Relaxed surfaces of CaCdHf2O6 (Pmc21)

Miller indices refer to the conventional cell with roughly a = 8.0 Å, b = 5.5 Å, c = 5.7 Å. A slab's termination, or an adsorbate's site, needn't be the most stable one. Unless it was free, the lattice is the bulk crystal's, which may come from another functional.

A (100) slab (4 Ca, 4 Cd, 8 Hf and 24 O atoms), relaxed in r2SCAN with the first 14 atoms held:
40
Lattice="5.5434 0 0 0 5.6734 0 0 0 29.3894" pbc="T T F"
O 2.511 1.672 13.019
O 3.032 4.508 13.019
Hf 1.376 0.024 13.49
Hf 4.167 2.861 13.49
O 5.156 1.039 13.897
O 0.388 3.876 13.897
O 1.949 0.322 15.493
Cd 1.388 2.64 15.493
O 3.595 3.159 15.493
Cd 4.156 5.477 15.493
O 5.156 1.039 17.088
O 0.388 3.876 17.088
Hf 1.376 0.024 17.495
Hf 4.167 2.861 17.495
O 1.876 0.408 7.537
O 3.667 3.244 7.537
Cd 1.614 2.562 7.725
Cd 3.929 5.398 7.725
O 5.096 0.981 9.102
O 0.447 3.817 9.102
Hf 1.354 0.003 9.492
Hf 4.19 2.84 9.492
O 2.505 1.674 9.985
O 3.038 4.511 9.985
Ca 4.058 0.308 11.513
O 4.755 2.646 11.503
Ca 1.485 3.145 11.513
O 0.788 5.482 11.503
O 2.52 1.661 17.994
O 3.024 4.498 17.994
O 4.759 2.673 19.488
O 0.785 5.509 19.488
Ca 4.008 0.267 19.602
Ca 1.535 3.104 19.602
O 2.593 1.588 21.066
O 2.95 4.425 21.066
Hf 1.269 0.036 21.397
Hf 4.275 2.873 21.397
O 5.247 1.156 21.849
O 0.296 3.993 21.849

A (010) slab (4 Ca, 4 Cd, 8 Hf and 24 O atoms), relaxed in r2SCAN:
40
Lattice="5.6734 0 0 0 7.9825 0 0 0 25.3313" pbc="T T F"
O 3.753 2.116 7.669
O 3.753 5.867 7.669
O 0.215 0 7.883
Ca 2.667 0 8.182
Cd 2.767 3.991 8.299
O 0.442 3.991 8.423
Hf 5.509 1.948 8.537
Hf 5.509 6.034 8.537
O 1.665 1.557 9.636
O 1.665 6.426 9.636
O 4.651 1.598 10.265
O 4.651 6.385 10.265
O 3.208 3.991 10.638
Ca 0.35 0 11.237
Hf 2.835 1.997 11.212
Hf 2.835 5.986 11.212
Cd 5.368 3.991 11.497
O 2.701 0 11.829
O 1.127 2.454 12.333
O 1.127 5.528 12.333
O 3.964 2.454 12.999
O 3.964 5.528 12.999
O 5.537 0 13.502
Cd 2.531 3.991 13.834
Ca 3.187 0 14.095
Hf 5.672 1.997 14.119
Hf 5.672 5.986 14.119
O 0.371 3.991 14.693
O 1.815 1.598 15.067
O 1.815 6.385 15.067
O 4.501 1.557 15.695
O 4.501 6.426 15.695
Hf 2.672 1.948 16.795
Hf 2.672 6.034 16.795
O 3.279 3.991 16.908
Cd 5.604 3.991 17.032
Ca 5.504 0 17.149
O 3.051 0 17.448
O 0.916 2.116 17.662
O 0.916 5.867 17.662

A (011) slab (6 Ca, 6 Cd, 12 Hf and 36 O atoms), relaxed in r2SCAN with the first 20 atoms held:
60
Lattice="7.932 0 0 0 7.9825 0 0 0 25.6986" pbc="T T F"
Cd 1.013 3.991 11.475
Cd 4.976 3.991 11.478
O 3.498 1.518 11.605
O 6.559 2.396 11.626
O 6.559 5.587 11.626
O 3.498 6.465 11.605
Ca 1.435 0 11.762
Ca 5.273 0 11.893
O 7.42 0 13.041
O 1.198 2.396 13.054
O 1.198 5.587 13.054
O 3.805 3.991 13.419
Hf 3.192 1.989 13.62
Hf 7.171 1.989 13.607
Hf 3.192 5.994 13.62
Hf 7.171 5.994 13.607
O 2.633 0 13.882
O 5.164 1.518 13.959
O 5.164 6.465 13.959
O 6.984 3.991 14.224
O 7.341 1.489 7.679
O 2.595 2.455 7.651
Cd 1.061 3.991 7.725
Cd 4.269 3.991 7.739
O 2.595 5.528 7.651
O 7.341 6.494 7.679
Ca 5.535 0 7.841
Ca 1.131 0 7.866
O 3.396 0 8.96
O 5.075 2.374 9.071
O 5.075 5.608 9.071
O 7.705 3.991 9.5
Hf 3.1 1.938 9.609
Hf 7.077 1.989 9.589
Hf 3.1 6.045 9.609
Hf 7.077 5.994 9.589
O 6.487 0 9.943
O 1.124 1.484 9.98
O 1.124 6.499 9.98
O 2.942 3.991 10.23
Cd 1.006 3.991 15.501
O 7.603 1.516 15.591
O 2.629 2.398 15.613
Cd 5.235 3.991 15.638
O 2.629 5.585 15.613
O 7.603 6.467 15.591
Ca 5.323 0 15.839
Ca 1.438 0 15.915
O 5.206 2.216 17.032
O 5.206 5.766 17.032
O 3.432 0 17.195
O 7.476 3.991 17.288
Hf 7.271 1.927 17.476
Hf 3.167 2.109 17.493
Hf 3.167 5.874 17.493
Hf 7.271 6.055 17.476
O 6.744 0 17.862
O 1.255 1.645 17.936
O 1.255 6.338 17.936
O 3.174 3.991 18.152

A (001) slab (4 Ca, 4 Cd, 8 Hf and 24 O atoms), relaxed in r2SCAN with the first 16 atoms held:
40
Lattice="5.5434 0 0 0 7.9825 0 0 0 25.7342" pbc="T T F"
O 0.798 0 11.319
Cd 4.156 3.991 11.315
Hf 1.376 1.989 11.536
Hf 1.376 5.994 11.536
Ca 4.066 0 11.817
O 1.949 3.991 11.834
O 5.156 2.396 12.551
O 5.156 5.587 12.551
O 2.511 1.518 13.183
O 2.511 6.465 13.183
O 4.745 0 14.156
Cd 1.388 3.991 14.152
Hf 4.167 1.989 14.373
Hf 4.167 5.994 14.373
Ca 1.477 0 14.654
O 3.595 3.991 14.67
O 2.485 1.961 7.737
O 2.485 6.021 7.737
O 4.731 0 8.434
Cd 1.636 3.991 8.481
Ca 1.447 0 8.708
Hf 4.095 1.925 8.816
Hf 4.095 6.058 8.816
O 3.912 3.991 9.09
O 0.476 2.346 9.707
O 0.476 5.637 9.707
O 3.113 1.518 10.456
O 3.113 6.465 10.456
O 0.471 2.326 15.341
O 0.471 5.656 15.341
O 3.097 1.516 16.094
O 3.097 6.466 16.094
Hf 1.315 2.089 17.084
Hf 1.315 5.893 17.084
O 1.105 0 17.191
Ca 4.317 0 17.428
Cd 4.188 3.991 17.508
O 1.99 3.991 17.555
O 5.146 2.142 18.072
O 5.146 5.84 18.072

A (100) slab (8 Ca, 8 Cd, 16 Hf and 48 O atoms), relaxed in r2SCAN:
80
Lattice="5.6734 0 0 0 11.0869 0 0 0 30.985" pbc="T T F"
O 3.271 7.405 7.481
O 0.434 9.225 7.481
Cd 5.423 7.19 7.725
Cd 2.586 9.44 7.725
O 1.011 5.849 8.905
O 3.847 10.781 8.905
O 1.122 0.388 9.283
O 3.959 5.155 9.283
Hf 2.843 6.805 9.373
Hf 0.007 9.825 9.373
Hf 2.869 1.336 9.673
Hf 0.033 4.207 9.673
O 4.439 8.113 9.915
O 1.602 8.517 9.915
O 4.509 2.54 9.955
O 1.672 3.004 9.955
Ca 0.276 7.146 11.413
Ca 3.113 9.484 11.413
O 2.736 0.763 11.53
Ca 0.293 1.435 11.487
Ca 3.13 4.109 11.487
O 5.573 4.78 11.53
O 2.582 6.354 11.485
O 5.418 10.276 11.485
O 4.508 2.525 13.002
O 1.672 3.019 13.002
O 4.478 8.064 12.996
O 1.641 8.567 12.996
Hf 2.868 1.4 13.546
Hf 0.031 4.143 13.546
Hf 2.836 6.912 13.45
Hf 5.672 9.718 13.45
O 1.058 0.376 13.863
O 3.895 5.167 13.863
O 1.078 5.879 13.985
O 3.914 10.751 13.985
Cd 5.458 1.354 15.492
O 3.145 1.984 15.511
O 0.309 3.559 15.511
Cd 2.621 4.19 15.492
Cd 5.458 6.897 15.493
O 3.145 7.528 15.474
O 0.309 9.103 15.474
Cd 2.621 9.733 15.493
O 1.078 0.336 17
O 3.914 5.208 17
O 1.058 5.92 17.122
O 3.895 10.71 17.122
Hf 2.868 6.944 17.439
Hf 0.031 9.686 17.439
Hf 2.836 1.368 17.535
Hf 5.672 4.175 17.535
O 4.478 2.52 17.989
O 1.641 3.023 17.989
O 4.508 8.068 17.983
O 1.672 8.562 17.983
O 2.582 0.811 19.5
O 5.418 4.732 19.5
O 2.736 6.306 19.455
Ca 0.293 6.978 19.498
Ca 3.13 9.652 19.498
O 5.573 10.324 19.455
Ca 0.276 1.603 19.572
Ca 3.113 3.941 19.572
O 4.509 8.083 21.03
O 1.672 8.547 21.03
O 4.439 2.57 21.07
O 1.602 2.974 21.07
Hf 2.869 6.88 21.312
Hf 0.033 9.751 21.312
Hf 2.843 1.262 21.612
Hf 0.007 4.282 21.612
O 1.122 5.931 21.702
O 3.959 10.699 21.702
O 1.011 0.306 22.08
O 3.847 5.237 22.08
Cd 5.423 1.647 23.26
Cd 2.586 3.897 23.26
O 3.271 1.861 23.504
O 0.434 3.682 23.504
